Relaxed structures: Pmmn Cu3Ge(100) on I-42m V3S(101)

2 cells of Cu3Ge(100) on 1 of V3S(101), with [01-1] along [1-1-1]; the film is strained by +3.8% and −0.2% in the plane and −1.5% along its normal. The learned potential PET-MAD placed the film on the substrate, for up to three pairs of terminations. DFT then relaxed up to 6 Å on each side of the interface, with the rest of the substrate held and the rest of the film rigid, and the same atoms of each slab alone.

The interface (36 Cu, 12 Ge, 12 S and 36 V atoms), relaxed in r2SCAN+rVV10:
96
Lattice="7.0088 0 0 0.7291 6.9708 0 0 0 38.4" pbc="T T F"
S 1.342 5.218 7.541
V 6.268 6.226 7.797
V 3.681 5.485 7.903
S 5.595 1.524 8.017
V 6.854 3.443 8.194
V 3.275 0.854 8.279
V 0.826 0.52 8.641
V 2.138 3.208 8.834
S 5.435 4.868 9.336
V 4.368 2.896 9.562
V 5.228 0.256 10.079
V 0.742 5.116 10.055
V 3.296 5.781 10.099
V 7.067 2.49 10.399
V 2.597 1.259 10.757
S 0.474 0.269 10.972
V 2.566 3.495 11.495
V 5.181 4.643 11.608
V 5.039 2.024 12.001
S 4.731 6.913 12.132
S 7.387 3.998 12.157
V 2.571 6.091 12.45
V 6.95 6.261 12.752
V 0.658 1.746 12.868
S 3.998 3.601 13.346
V 2.921 1.508 13.618
V 1.796 4.172 14.004
V 6.204 3.756 14.2
V 4.413 5.793 14.255
V 5.519 1.133 14.405
V 1.866 6.831 14.873
S 6.741 5.887 15.04
V 1.008 2.133 15.533
V 3.649 3.338 15.659
V 3.547 0.807 16.181
S 5.761 2.52 16.233
V 1.22 4.737 16.445
S 3.35 5.685 16.389
V 5.518 4.854 16.718
V 6.22 0.34 16.884
S 2.295 2.47 17.416
V 1.495 0.219 17.87
V 7.128 2.792 18.166
V 4.474 2.235 18.342
V 2.996 4.446 18.399
V 4.767 6.467 18.478
V 7.499 5.325 18.613
S 5.378 4.304 18.974
Ge 6.275 0.66 19.392
Cu 2.611 6.055 20.358
Cu 1.282 1.516 20.489
Cu 3.903 0.786 20.628
Ge 3.254 3.138 20.632
Cu 1.07 4.005 20.589
Cu 5.912 2.611 20.733
Cu 6.271 5.751 20.829
Cu 3.707 4.85 22.472
Cu 1.186 5.682 22.535
Ge 2.305 0.414 22.568
Cu 6.813 1.289 22.65
Cu 4.368 2.29 22.694
Cu 1.786 2.999 22.723
Ge 6.287 4.06 22.664
Cu 5.48 6.739 22.816
Cu 1.281 1.616 24.735
Cu 5.824 2.473 24.727
Ge 3.255 3.394 24.723
Cu 0.726 4.22 24.707
Cu 5.13 5.122 24.712
Cu 2.681 5.944 24.667
Ge 7.134 6.826 24.699
Cu 3.779 0.809 24.766
Ge 2.349 0.449 26.762
Cu 6.763 1.343 26.791
Cu 4.253 2.231 26.793
Cu 1.705 3.097 26.789
Ge 6.218 3.935 26.762
Cu 3.623 4.828 26.791
Cu 1.113 5.716 26.793
Cu 5.574 6.583 26.789
Cu 3.801 0.736 28.813
Cu 1.323 1.57 28.792
Cu 5.783 2.517 28.815
Ge 3.19 3.389 28.841
Cu 0.661 4.222 28.813
Cu 5.192 5.055 28.792
Cu 2.643 6.003 28.815
Ge 7.059 6.874 28.841
Cu 6.789 1.365 30.814
Cu 4.25 2.22 30.836
Cu 1.684 3.084 30.813
Cu 3.649 4.85 30.814
Cu 1.11 5.706 30.836
Cu 5.553 6.569 30.813
Ge 2.327 0.463 30.985
Ge 6.196 3.948 30.985

The slab of I-42m V3S(101) alone (12 S and 36 V atoms), relaxed in r2SCAN+rVV10:
48
Lattice="7.0088 0 0 0.7291 6.9708 0 0 0 25.6" pbc="T T F"
S 1.342 5.218 6.989
V 6.268 6.226 7.245
V 3.681 5.485 7.351
S 5.595 1.524 7.466
V 6.854 3.443 7.642
V 3.275 0.854 7.727
V 0.826 0.52 8.09
V 2.138 3.208 8.282
S 5.435 4.868 8.784
V 4.368 2.896 9.011
V 5.228 0.256 9.527
V 0.742 5.116 9.503
V 3.296 5.781 9.548
V 7.067 2.49 9.847
V 2.597 1.259 10.205
S 0.474 0.269 10.42
V 2.566 3.495 10.944
V 5.181 4.643 11.056
V 5.039 2.024 11.449
S 7.387 3.998 11.605
S 4.731 6.913 11.581
V 2.571 6.091 11.899
V 6.95 6.261 12.201
V 0.658 1.746 12.317
S 3.998 3.601 12.795
V 2.912 1.514 13.061
V 1.788 4.182 13.464
V 6.205 3.757 13.643
V 4.431 5.793 13.692
V 5.529 1.102 13.862
V 1.855 6.837 14.318
S 6.725 5.872 14.541
V 1.025 2.169 14.999
V 3.631 3.372 15.092
V 3.541 0.86 15.616
S 5.752 2.506 15.632
S 3.386 5.686 15.758
V 1.223 4.765 16.008
V 5.528 4.78 16.32
V 6.251 0.338 16.465
S 2.285 2.543 16.936
V 1.583 0.21 17.188
V 7.037 2.765 17.52
V 4.474 2.185 17.592
V 3.098 4.551 17.769
V 4.759 6.46 17.834
V 7.425 5.427 18.075
S 5.336 4.187 18.666

The strained slab of Pmmn Cu3Ge(100) alone (36 Cu and 12 Ge atoms), relaxed in r2SCAN+rVV10:
48
Lattice="7.0088 0 0 0.7291 6.9708 0 0 0 24" pbc="T T F"
Ge 3.196 3.369 6.707
Ge 7.064 6.855 6.707
Cu 1.269 1.617 6.834
Cu 5.139 5.103 6.834
Cu 3.828 0.744 6.877
Cu 5.743 2.464 6.878
Cu 0.69 4.227 6.878
Cu 2.603 5.95 6.878
Ge 2.324 0.445 8.859
Cu 6.757 1.325 8.883
Cu 4.221 2.231 8.921
Cu 1.718 3.101 8.883
Ge 6.193 3.931 8.859
Cu 3.617 4.81 8.883
Cu 1.08 5.716 8.921
Cu 5.586 6.588 8.882
Cu 3.832 0.717 10.947
Cu 1.253 1.632 10.949
Cu 5.77 2.463 10.947
Cu 0.692 4.202 10.947
Cu 5.122 5.118 10.949
Cu 2.631 5.948 10.946
Ge 3.213 3.349 10.964
Ge 7.081 6.834 10.964
Ge 2.344 0.434 12.996
Cu 6.758 1.328 13.024
Cu 4.248 2.215 13.027
Cu 1.7 3.082 13.022
Ge 6.213 3.919 12.996
Cu 3.618 4.813 13.024
Cu 1.108 5.701 13.027
Cu 5.569 6.567 13.022
Cu 3.796 0.721 15.046
Cu 1.318 1.554 15.026
Cu 5.778 2.502 15.049
Cu 0.656 4.206 15.046
Cu 5.187 5.04 15.026
Cu 2.638 5.987 15.049
Ge 3.185 3.373 15.075
Ge 7.054 6.859 15.075
Cu 6.784 1.349 17.048
Cu 1.679 3.068 17.046
Cu 3.644 4.835 17.048
Cu 5.548 6.554 17.046
Cu 4.245 2.205 17.07
Cu 1.105 5.69 17.07
Ge 2.322 0.448 17.218
Ge 6.191 3.933 17.218

The interface (36 Cu, 12 Ge, 12 S and 36 V atoms), relaxed in r2SCAN+rVV10:
96
Lattice="7.0088 0 0 0.7291 6.9708 0 0 0 38.4" pbc="T T F"
S 7.239 6.127 7.375
V 5.981 4.013 7.91
V 4.37 0.108 8.279
V 6.691 1.539 8.301
V 1.523 4.008 8.469
V 2.33 6.418 8.478
S 1.961 1.718 8.818
V 4.138 2.595 8.89
V 4.074 4.855 9.593
V 6.659 5.979 9.694
V 6.537 3.348 10.129
S 5.499 1.266 10.277
S 1.874 5.292 10.369
V 3.304 0.545 10.476
V 0.753 0.682 10.807
V 2.145 3.054 10.911
S 5.53 4.916 11.485
V 4.428 2.832 11.701
V 3.365 5.508 12.113
V 5.172 0.165 12.318
V 0.713 5.129 12.341
V 7.041 2.565 12.507
V 2.57 1.162 12.9
S 0.377 0.34 13.166
V 2.57 3.468 13.644
V 5.172 4.645 13.787
V 5.062 1.978 14.154
S 4.687 6.915 14.32
S 7.422 3.971 14.37
V 2.532 6.074 14.51
V 6.919 6.255 14.924
V 0.649 1.727 15.053
S 4.05 3.483 15.565
V 2.867 1.452 15.82
V 1.913 4.116 16.198
V 4.373 5.771 16.335
V 6.227 3.771 16.364
V 5.365 1.299 16.595
V 1.712 6.789 16.962
S 6.594 5.967 17.177
V 1.033 2.059 17.769
S 3.032 5.262 18.127
V 3.713 2.938 18.153
V 3.116 0.605 18.399
S 6.008 2.87 18.51
V 0.842 4.527 18.537
V 5.63 0.525 18.829
V 5.236 5.094 18.884
Ge 0.892 0.361 19.946
Cu 2.068 2.554 20.222
Cu 4.359 1.573 20.739
Cu 6.679 3.575 20.753
Ge 4.051 4.005 20.843
Cu 3.842 6.474 20.781
Cu 6.449 6.206 20.947
Cu 1.67 5.05 20.984
Cu 1.837 0.871 22.573
Cu 6.259 1.738 22.591
Ge 1.188 3.368 22.767
Ge 4.381 0.05 22.887
Cu 3.78 2.631 22.896
Cu 5.704 4.402 22.853
Cu 3.179 5.254 22.924
Cu 0.7 6.116 23.03
Ge 0.343 0.657 24.885
Cu 4.809 1.465 24.908
Cu 2.277 2.299 24.891
Cu 6.718 3.227 24.885
Ge 4.197 4.077 24.928
Cu 1.66 4.907 24.944
Cu 3.542 6.746 24.903
Cu 6.117 5.794 24.956
Ge 4.342 0.022 26.961
Cu 1.821 0.834 26.989
Cu 6.312 1.73 26.992
Cu 3.768 2.591 26.987
Ge 1.202 3.507 26.961
Cu 5.69 4.319 26.989
Cu 3.172 5.216 26.992
Cu 7.637 6.077 26.987
Ge 0.344 0.553 29.04
Cu 4.778 1.436 29.011
Cu 2.209 2.371 28.991
Cu 6.756 3.222 29.014
Ge 4.213 4.038 29.04
Cu 1.638 4.921 29.011
Cu 6.079 5.856 28.991
Cu 3.616 6.707 29.014
Cu 1.845 0.857 31.013
Cu 6.301 1.728 31.035
Cu 3.753 2.572 31.011
Cu 5.714 4.343 31.013
Cu 3.161 5.213 31.035
Cu 7.622 6.057 31.011
Ge 1.213 3.484 31.183
Ge 5.082 6.97 31.183

The slab of I-42m V3S(101) alone (12 S and 36 V atoms), relaxed in r2SCAN+rVV10:
48
Lattice="7.0088 0 0 0.7291 6.9708 0 0 0 25.6" pbc="T T F"
S 7.239 6.127 6.998
V 5.981 4.013 7.533
V 4.37 0.108 7.902
V 6.691 1.539 7.924
V 1.523 4.008 8.091
V 2.33 6.418 8.101
S 1.961 1.718 8.441
V 4.138 2.595 8.513
V 4.074 4.855 9.216
V 6.659 5.979 9.317
V 6.537 3.348 9.752
S 5.499 1.266 9.899
S 1.874 5.292 9.992
V 3.304 0.545 10.099
V 0.753 0.682 10.43
V 2.145 3.054 10.534
S 5.53 4.916 11.107
V 4.428 2.832 11.324
V 3.365 5.508 11.736
V 5.172 0.165 11.941
V 0.713 5.129 11.964
V 7.041 2.565 12.13
V 2.57 1.162 12.523
S 0.377 0.34 12.789
V 2.57 3.468 13.266
V 5.178 4.657 13.413
V 5.081 1.993 13.806
S 7.38 3.953 13.979
S 4.708 6.912 13.955
V 2.554 6.099 14.158
V 6.924 6.27 14.568
V 0.66 1.728 14.659
S 4.024 3.537 15.158
V 2.927 1.468 15.417
V 1.861 4.146 15.775
V 6.236 3.793 16.014
V 4.392 5.768 16.066
V 5.449 1.304 16.3
V 1.84 6.84 16.608
S 6.737 6.011 16.823
V 1.092 2.132 17.268
V 3.78 3.129 17.503
V 3.237 0.658 17.927
V 0.971 4.494 18.026
S 3.07 5.411 18.109
S 6.113 2.985 18.3
V 5.701 0.633 18.438
V 5.32 5.213 18.385
